Relaxed point defects in GeInSe (R-3m)

Each is one defect in a periodic cell, named by the atoms that it adds and removes. Nearby atoms may have rearranged, and its site needn't be the most stable one. Unless it was free, the lattice is the bulk crystal's, which may come from another functional.

Se in place of one In atom (Ge16In15Se17, charge -3), relaxed in r2SCAN+rVV10:
48
Lattice="2.008 -10.4337 0 -10.0398 -3.4779 0 0 -4.6372 -11.7154" pbc="T T T"
Ge -7.994 -13.913 -11.352
Ge -4.012 -13.865 -11.398
Ge -5.991 -10.438 -11.379
Ge -6.021 -17.392 -11.328
Ge 0.013 -13.915 -11.297
Ge -2.019 -10.406 -11.297
Ge -3.993 -6.975 -11.319
Ge 0.002 -6.851 -11.027
In -4.048 -13.907 -8.77
In -5.979 -10.511 -8.759
In -7.983 -13.922 -8.745
In 0.013 -13.926 -8.667
In -2.034 -10.428 -8.684
In -8.062 -6.993 -8.692
In -4.004 -7.021 -8.713
In -0.008 -6.91 -8.439
Se 0.019 -11.56 -7.472
Se -6.018 -8.202 -7.487
Se -4.066 -4.677 -7.503
Se -6.005 -15.085 -7.441
Se -7.962 -11.64 -7.399
Se -4.002 -11.642 -7.392
Se -2.05 -8.158 -7.317
Se -0.006 -4.561 -7.267
Se -7.589 -6.769 -4.797
Se -2.456 -3.313 -4.776
Se 0.084 -6.973 -4.365
Se -5.996 -10.494 -4.253
Se -8.045 -14.032 -4.248
Se -3.926 -7.008 -4.243
Se -1.945 -10.445 -4.13
Se -4.23 -13.974 -4.05
In -6.119 -8.077 -3.196
In -3.99 -4.591 -3.201
In -8.094 -11.648 -3.114
In -1.827 -8.05 -3.082
In 0.113 -11.957 -3.024
In -3.97 -11.631 -3.019
In -8.299 -5.122 -2.966
Se -0.091 -3.928 -2.413
Ge -6.042 -8.097 -0.55
Ge -8.036 -11.602 -0.467
Ge -3.991 -4.625 -0.533
Ge -4.004 -11.58 -0.4
Ge -1.965 -8.072 -0.445
Ge -8.067 -4.662 -0.377
Ge -1.978 -1.168 -0.391
Ge 0.003 -4.495 -0.169

Se in place of one In atom (Ge16In15Se17, charge -5), loosely relaxed in r2SCAN+rVV10:
48
Lattice="2.008 -10.4337 0 -10.0398 -3.4779 0 0 -4.6372 -11.7154" pbc="T T T"
Ge -8.746 -13.606 -11.585
Ge -0.012 -7.389 -11.577
Ge -1.729 -10.429 -11.393
Ge -0.04 -14.002 -11.308
Ge -6.074 -10.479 -11.302
Ge -4.011 -7.021 -11.331
Ge -6.125 -17.403 -11.234
Ge -4.18 -13.978 -11.152
In -7.652 -14.005 -8.999
In 0.065 -7.164 -8.911
In -1.895 -10.573 -8.752
In 0.062 -13.997 -8.68
In -6.042 -10.575 -8.673
In -3.927 -7.063 -8.705
In -7.977 -7 -8.589
In -4.09 -14.084 -8.524
Se 0.17 -11.665 -7.508
Se 0.051 -4.85 -7.497
Se -8.045 -11.689 -7.411
Se -3.977 -11.685 -7.407
Se -5.92 -8.236 -7.421
Se -1.928 -8.224 -7.437
Se -3.952 -4.764 -7.397
Se -5.924 -15.281 -7.088
Se -2.464 -3.245 -4.56
Se -7.369 -6.672 -4.437
Se -8.044 -13.722 -4.282
Se -6.028 -10.367 -4.167
Se -2.032 -10.295 -4.233
Se -3.904 -6.934 -4.151
Se -3.994 -13.801 -4.124
Se 0.11 -3.355 -4.062
Se -0.044 -6.753 -3.843
In 0.029 -11.585 -3.071
In -8.094 -4.594 -2.997
In -8.045 -11.512 -2.86
In -3.982 -11.498 -2.941
In -3.912 -4.61 -2.889
In -5.951 -8.064 -2.791
In -1.984 -8.1 -2.804
Ge -0.339 -4.795 -1.877
Ge -8.158 -4.692 -0.355
Ge -1.96 -1.258 -0.417
Ge -4.084 -11.63 -0.313
Ge -3.963 -4.758 -0.281
Ge -8.136 -11.45 -0.244
Ge -6.285 -8.229 -0.196
Ge -2.135 -8.17 -0.204

Se in place of one In atom (Ge16In15Se17, charge -2, atomic moments summing to 0.6 μB), relaxed in r2SCAN+rVV10:
48
Lattice="2.008 -10.4337 0 -10.0398 -3.4779 0 0 -4.6372 -11.7154" pbc="T T T"
Ge -4.004 -13.886 -11.368
Ge -6.029 -17.387 -11.325
Ge -8.008 -13.934 -11.336
Ge 0.005 -13.922 -11.324
Ge -6.014 -10.444 -11.331
Ge -2.019 -10.435 -11.324
Ge -4.003 -6.974 -11.315
Ge 0.001 -6.883 -11.087
In -8.013 -13.927 -8.721
In -4.017 -13.922 -8.739
In 0.009 -13.938 -8.692
In -5.998 -10.491 -8.708
In -2.016 -10.44 -8.703
In -8.057 -6.979 -8.691
In -4.007 -7.013 -8.699
In 0 -6.928 -8.486
Se 0.009 -11.597 -7.456
Se -6.028 -8.168 -7.453
Se -4.033 -4.676 -7.462
Se -6.008 -15.076 -7.446
Se -7.981 -11.645 -7.384
Se -3.992 -11.634 -7.408
Se -2.038 -8.165 -7.352
Se -0.007 -4.582 -7.312
Se -7.759 -6.886 -4.603
Se -2.258 -3.419 -4.563
Se 0.034 -6.994 -4.424
Se -8.032 -13.982 -4.278
Se -6.01 -10.464 -4.269
Se -3.966 -6.983 -4.275
Se -4.145 -13.942 -4.177
Se -1.995 -10.457 -4.204
In -8.124 -11.59 -3.134
In -6.064 -8.091 -3.118
In -1.862 -8.061 -3.119
In -4.012 -4.615 -3.127
In 0.06 -11.785 -3.049
In -4.004 -11.621 -3.026
In -8.182 -4.906 -2.998
Se 0.034 -3.97 -2.522
Ge -8.043 -11.607 -0.485
Ge -6.038 -8.109 -0.484
Ge -1.983 -8.1 -0.479
Ge -4.018 -4.639 -0.479
Ge -4.011 -11.589 -0.408
Ge -8.063 -4.652 -0.377
Ge -1.986 -1.179 -0.403
Ge 0.002 -4.528 -0.231

Se in place of one Ge atom (Ge15In16Se17, charge -2), loosely relaxed in r2SCAN+rVV10:
48
Lattice="2.008 -10.4337 0 -10.0398 -3.4779 0 0 -4.6372 -11.7154" pbc="T T T"
Ge 0.019 -6.804 -11.5
Ge -6.021 -17.368 -11.302
Ge -4.052 -13.879 -11.27
Ge -0.052 -13.89 -11.267
Ge -8.496 -13.785 -11.299
Ge -5.926 -10.491 -11.281
Ge -3.988 -7.016 -11.306
Ge -1.605 -10.346 -11.092
In -0.032 -7.314 -8.861
In -7.982 -14.105 -8.73
In -8.009 -7.082 -8.679
In -3.985 -7.063 -8.683
In -4.081 -14.009 -8.625
In -0.033 -13.983 -8.646
In -2.209 -10.689 -8.554
In -6.045 -10.587 -8.649
Se -0.002 -4.901 -7.59
Se -8.081 -11.736 -7.426
Se -5.993 -8.242 -7.421
Se -2.013 -8.245 -7.391
Se -4.046 -4.755 -7.404
Se -6.021 -15.255 -7.325
Se -0.004 -11.706 -7.348
Se -4.205 -11.8 -7.172
Se -2.18 -3.324 -4.589
Se -7.715 -6.784 -4.497
Se 0.043 -6.922 -4.282
Se -7.979 -13.832 -4.241
Se -3.887 -13.827 -4.209
Se -6.01 -10.371 -4.203
Se -1.982 -10.266 -4.231
Se -3.976 -6.9 -4.217
In 0.089 -4.357 -3.807
In 0.025 -11.579 -3.064
In -3.954 -11.498 -2.973
In -7.941 -4.567 -3.041
In -7.999 -11.517 -2.88
In -5.971 -8.055 -2.876
In -1.972 -7.977 -2.865
In -3.871 -4.586 -2.897
Se -0.487 -3.97 -1.308
Ge -7.897 -4.61 -0.417
Ge -2.072 -1.077 -0.433
Ge -3.987 -11.568 -0.347
Ge -8.08 -11.509 -0.25
Ge -6.203 -8.198 -0.248
Ge -2.036 -7.982 -0.23
Ge -3.811 -4.751 -0.24

Se in place of one Ge atom (Ge15In16Se17, charge -4), loosely relaxed in r2SCAN+rVV10:
48
Lattice="2.008 -10.4337 0 -10.0398 -3.4779 0 0 -4.6372 -11.7154" pbc="T T T"
Ge -8.481 -13.786 -11.556
Ge -5.903 -17.398 -11.477
Ge -0.081 -13.847 -11.466
Ge -4.018 -13.92 -11.401
Ge -5.955 -10.47 -11.404
Ge -1.587 -10.316 -11.449
Ge -3.876 -6.994 -11.368
Ge 0.14 -5.821 -10.931
Se -0.274 -8.081 -10.243
In -8.116 -14.032 -8.892
In -8.169 -7.217 -8.864
In -4.096 -14.095 -8.779
In -0.015 -14.034 -8.81
In -6.108 -10.585 -8.763
In -2.089 -10.602 -8.812
In -3.971 -7.109 -8.737
In -0.118 -7.254 -7.811
Se -6.095 -15.299 -7.56
Se -4.108 -11.794 -7.478
Se -0.038 -11.744 -7.46
Se -6.082 -8.239 -7.54
Se -4.04 -4.763 -7.503
Se -0.092 -4.699 -7.264
Se -7.871 -11.843 -7.215
Se -2.352 -8.434 -7.111
Se -7.979 -13.933 -4.351
Se -3.907 -13.864 -4.396
Se -1.959 -10.408 -4.39
Se -5.985 -10.409 -4.263
Se -8.019 -7.002 -4.343
Se -4.01 -6.901 -4.27
Se -1.957 -3.493 -4.318
Se 0.025 -6.879 -4.229
In -7.918 -4.681 -3.2
In -3.93 -11.572 -3.082
In 0.023 -11.628 -3.121
In -1.975 -8.108 -3.052
In -8.034 -11.616 -3.034
In -6.033 -8.055 -2.988
In -3.935 -4.573 -2.989
In 0.044 -4.552 -2.422
Ge -7.898 -4.63 -0.605
Ge -3.88 -11.569 -0.456
Ge -1.94 -1.077 -0.517
Ge -8.001 -11.552 -0.409
Ge -6.149 -8.204 -0.364
Ge -2.098 -7.991 -0.435
Ge -3.846 -4.712 -0.348

Se in place of one Ge atom (Ge15In16Se17, charge -1, atomic moments summing to 0.5 μB), loosely relaxed in r2SCAN+rVV10:
48
Lattice="2.008 -10.4337 0 -10.0398 -3.4779 0 0 -4.6372 -11.7154" pbc="T T T"
Ge -0.014 -6.804 -11.384
Ge -6.011 -17.417 -11.289
Ge -4.024 -13.925 -11.28
Ge -0.007 -13.864 -11.273
Ge -8.322 -13.782 -11.312
Ge -6.011 -10.486 -11.272
Ge -4.002 -6.983 -11.315
Ge -2.009 -10.464 -11.207
In -7.903 -14.052 -8.73
In 0.007 -13.967 -8.652
In 0.055 -7.173 -8.745
In -7.964 -7.037 -8.66
In -3.982 -7.034 -8.689
In -4.012 -14.004 -8.645
In -1.99 -10.559 -8.576
In -6.009 -10.53 -8.642
Se 0.038 -4.8 -7.509
Se -8.005 -11.709 -7.385
Se 0.07 -11.672 -7.364
Se -5.959 -8.209 -7.387
Se -1.971 -8.189 -7.403
Se -3.992 -4.735 -7.397
Se -5.951 -15.205 -7.313
Se -4.035 -11.711 -7.327
Se -2.139 -3.341 -4.512
Se -7.852 -6.861 -4.393
Se -3.965 -13.85 -4.287
Se -8.006 -13.842 -4.261
Se -1.998 -10.335 -4.289
Se -3.998 -6.916 -4.264
Se 0.042 -6.942 -4.263
Se -6.016 -10.382 -4.249
In 0.015 -4.454 -3.509
In -7.985 -4.58 -3.052
In 0.007 -11.557 -3.049
In -3.982 -11.537 -3.016
In -1.996 -8.044 -2.972
In -3.959 -4.59 -3
In -7.981 -11.545 -2.895
In -5.973 -8.087 -2.909
Se -0.717 -4.105 -1.003
Ge -4.014 -11.601 -0.385
Ge -2.023 -8.097 -0.352
Ge -4.014 -4.685 -0.359
Ge -7.967 -4.65 -0.431
Ge -2.062 -1.066 -0.416
Ge -8.021 -11.515 -0.266
Ge -6.114 -8.185 -0.278

Se in place of one Ge atom (Ge15In16Se17, charge -3, atomic moments summing to 0.6 μB), loosely relaxed in r2SCAN+rVV10:
48
Lattice="2.008 -10.4337 0 -10.0398 -3.4779 0 0 -4.6372 -11.7154" pbc="T T T"
Ge -8.476 -13.707 -11.391
Ge -6.035 -17.39 -11.265
Ge -4.025 -13.875 -11.297
Ge -5.932 -10.452 -11.296
Ge -1.557 -10.259 -11.277
Ge 0.045 -7.054 -11.34
Ge -3.965 -7.007 -11.279
Ge 0.002 -13.895 -11.213
In -8.05 -14.004 -8.793
In -4.084 -13.947 -8.662
In -6.035 -10.564 -8.666
In -2.143 -10.572 -8.701
In -3.98 -7.064 -8.668
In -0.036 -7.099 -8.663
In -0.031 -13.908 -8.581
In -8.03 -7.021 -8.629
Se -6.059 -15.139 -7.378
Se -8.038 -11.702 -7.379
Se -0.022 -11.596 -7.356
Se -6.01 -8.223 -7.412
Se -4.076 -4.728 -7.428
Se -2.034 -8.223 -7.329
Se -0.008 -4.707 -7.314
Se -4.109 -11.717 -7.249
Se -2.347 -3.305 -4.701
Se -7.7 -6.801 -4.538
Se 0.046 -7.107 -4.352
Se -8.01 -13.911 -4.209
Se -4.01 -13.904 -4.151
Se -6.011 -10.423 -4.159
Se -3.953 -6.947 -4.175
In -0.001 -4.484 -4.211
Se -1.938 -10.406 -4.118
In 0.138 -11.79 -2.914
In -8.012 -11.595 -2.865
In -3.958 -11.579 -2.927
In -6.009 -8.073 -2.902
In -1.949 -8.084 -2.853
In -8.043 -4.697 -2.946
In -3.89 -4.59 -2.932
Se -0.408 -3.812 -1.733
Ge -3.989 -11.591 -0.303
Ge -6.162 -8.166 -0.271
Ge -7.989 -4.652 -0.321
Ge -3.825 -4.721 -0.281
Ge -1.971 -1.122 -0.291
Ge -8.054 -11.479 -0.227
Ge -1.986 -7.985 -0.218

Ge in place of one In atom (Ge33In31Se32, charge +1), relaxed in r2SCAN+rVV10:
96
Lattice="8.0318 -4.6372 -11.7154 0 9.2744 -11.7154 8.0318 4.6372 11.7154" pbc="T T T"
In 8.034 2.299 -20.399
In 6.028 5.773 -20.402
In 10.037 5.773 -20.401
Se 8.031 4.617 -19.14
Se 8.024 2.523 -15.836
Se 6.186 5.722 -15.833
Se 9.872 5.727 -15.836
Ge 8.03 4.655 -14.647
Ge 8.026 -2.322 -12.136
Ge 6.018 1.141 -12.113
Ge 10.045 1.137 -12.114
Ge 3.988 4.649 -12.113
Ge 8.029 4.641 -12.122
Ge 12.069 4.642 -12.115
Ge 1.995 8.123 -12.134
Ge 5.999 8.133 -12.116
Ge 10.051 8.129 -12.118
Ge 14.055 8.121 -12.134
Ge 8.032 -0.014 -11.29
Ge 6.002 3.471 -11.335
Ge 10.056 3.467 -11.335
Ge 3.998 6.965 -11.29
Ge 8.025 6.977 -11.336
Ge 12.056 6.959 -11.294
In 4.017 -0.035 -8.673
In 8.035 -0.036 -8.668
In 12.053 -0.035 -8.669
In 1.998 3.462 -8.67
In 6.041 3.464 -8.703
In 10.024 3.465 -8.704
In 14.069 3.461 -8.67
In 4.008 6.94 -8.669
In 8.034 6.914 -8.706
In 12.061 6.938 -8.672
In 6.016 10.422 -8.673
In 10.05 10.42 -8.677
Se 4.032 2.306 -7.452
Se 12.032 2.308 -7.452
Se 8.033 9.236 -7.455
Se 6.024 -1.19 -7.408
Se 10.043 -1.19 -7.406
Se 8.032 2.302 -7.438
Se 2.001 5.782 -7.407
Se 6.029 5.773 -7.438
Se 10.037 5.774 -7.438
Se 14.065 5.781 -7.408
Se 4.009 9.261 -7.41
Se 12.055 9.259 -7.413
Se 4.021 -0.001 -4.31
Se 8.024 0.024 -4.31
Se 12.031 -0.003 -4.31
Se 1.987 3.525 -4.311
Se 6.019 3.5 -4.308
Se 10.035 3.499 -4.307
Se 14.067 3.523 -4.311
Se 4.014 6.973 -4.305
Se 8.027 6.975 -4.304
Se 12.039 6.977 -4.306
Se 5.989 10.454 -4.31
Se 10.062 10.456 -4.309
In 4.008 2.345 -3.052
In 12.044 2.342 -3.053
In 8.025 9.298 -3.051
In 6.032 -1.092 -3.009
In 10.015 -1.091 -3.009
In 8.026 2.355 -3.038
In 2.046 5.813 -3.006
In 6.029 5.812 -3.034
In 10.023 5.811 -3.034
In 14.001 5.813 -3.004
In 4.037 9.26 -3.006
In 12.014 9.262 -3.005
Ge 4.006 2.319 -0.428
Ge 8.027 2.318 -0.418
Ge 12.047 2.319 -0.427
Ge 6.024 5.797 -0.414
Ge 10.037 5.8 -0.414
Ge 8.027 9.284 -0.426
Ge 2.004 1.162 0.414
Ge 6.016 1.174 0.423
Ge 10.041 1.17 0.42
Ge 14.052 1.16 0.413
Ge 4.028 4.626 0.426
Ge 8.033 4.633 0.414
Ge 12.037 4.628 0.422
Ge 6.039 8.109 0.425
Ge 10.022 8.113 0.425
Ge 8.028 11.594 0.416
In 8.034 4.614 3.036
Se 6.032 3.461 4.31
Se 10.036 3.46 4.305
Se 8.033 6.929 4.307
Se 8.024 4.658 7.413
In 6.018 3.499 8.68
In 10.031 3.502 8.68
In 8.026 6.978 8.678

Se in place of one Ge atom (Ge31In32Se33, charge +2), relaxed in r2SCAN+rVV10:
96
Lattice="8.0318 -4.6372 -11.7154 0 9.2744 -11.7154 8.0318 4.6372 11.7154" pbc="T T T"
In 8.033 2.302 -20.405
In 6.032 5.769 -20.409
In 10.035 5.769 -20.408
Se 8.033 4.615 -19.136
Se 8.033 2.305 -15.983
Se 5.988 5.837 -15.985
Se 10.072 5.833 -15.991
In 8.031 4.662 -14.972
Ge 8.025 -2.325 -12.156
Ge 6.035 1.12 -12.166
Ge 10.036 1.107 -12.17
Se 8.046 4.627 -12.17
Ge 3.975 4.679 -12.174
Ge 12.088 4.665 -12.173
Ge 1.981 8.128 -12.156
Ge 5.964 8.127 -12.175
Ge 10.079 8.121 -12.172
Ge 14.057 8.122 -12.157
Ge 8.034 -0.021 -11.296
Ge 5.901 3.419 -11.281
Ge 10.168 3.401 -11.283
Ge 3.981 6.972 -11.298
Ge 12.064 6.96 -11.299
Ge 8.019 7.081 -11.29
In 8.035 -0.053 -8.677
In 4.017 -0.042 -8.693
In 12.057 -0.044 -8.689
In 1.999 3.458 -8.688
In 14.077 3.457 -8.69
In 3.991 6.944 -8.678
In 12.076 6.942 -8.679
In 6.016 10.416 -8.692
In 10.056 10.415 -8.698
In 6.049 3.469 -8.636
In 10.026 3.463 -8.64
In 8.032 6.902 -8.647
Se 4.026 2.298 -7.459
Se 12.048 2.296 -7.46
Se 8.035 9.238 -7.467
Se 6.022 -1.188 -7.423
Se 10.049 -1.188 -7.423
Se 8.036 2.281 -7.422
Se 2.001 5.771 -7.422
Se 6.01 5.785 -7.417
Se 10.054 5.78 -7.424
Se 14.065 5.769 -7.423
Se 4.015 9.259 -7.426
Se 12.052 9.256 -7.427
Se 3.997 0.024 -4.34
Se 8.029 0.028 -4.329
Se 12.056 0.024 -4.338
Se 2.002 3.489 -4.339
Se 6.019 3.494 -4.333
Se 10.04 3.495 -4.334
Se 14.056 3.493 -4.337
Se 4.025 6.968 -4.33
Se 8.031 6.98 -4.33
Se 12.038 6.971 -4.329
Se 6.03 10.461 -4.341
Se 10.027 10.464 -4.34
In 6.008 -1.073 -3.069
In 10.047 -1.078 -3.067
In 4.012 2.342 -3.071
In 12.045 2.343 -3.068
In 8.03 2.357 -3.065
In 2.055 5.78 -3.066
In 6.038 5.806 -3.065
In 10.023 5.807 -3.065
In 14.006 5.783 -3.061
In 4.071 9.271 -3.07
In 8.028 9.297 -3.069
In 11.984 9.274 -3.07
Ge 4.002 2.307 -0.452
Ge 8.034 2.317 -0.448
Ge 12.056 2.311 -0.45
Ge 6.034 5.789 -0.447
Ge 10.041 5.794 -0.447
Ge 8.033 9.29 -0.45
Ge 2 1.161 0.405
Ge 6.032 1.171 0.407
Ge 10.037 1.166 0.402
Ge 14.055 1.156 0.404
Ge 4.045 4.623 0.409
Ge 8.041 4.628 0.397
Ge 12.036 4.63 0.406
Ge 6.046 8.093 0.408
Ge 10.031 8.097 0.41
Ge 8.024 11.594 0.407
In 8.038 4.608 3.016
Se 6.036 3.454 4.288
Se 10.038 3.453 4.285
Se 8.037 6.922 4.287
Se 8.026 4.661 7.393
In 6.023 3.501 8.654
In 10.028 3.503 8.654
In 8.027 6.978 8.655
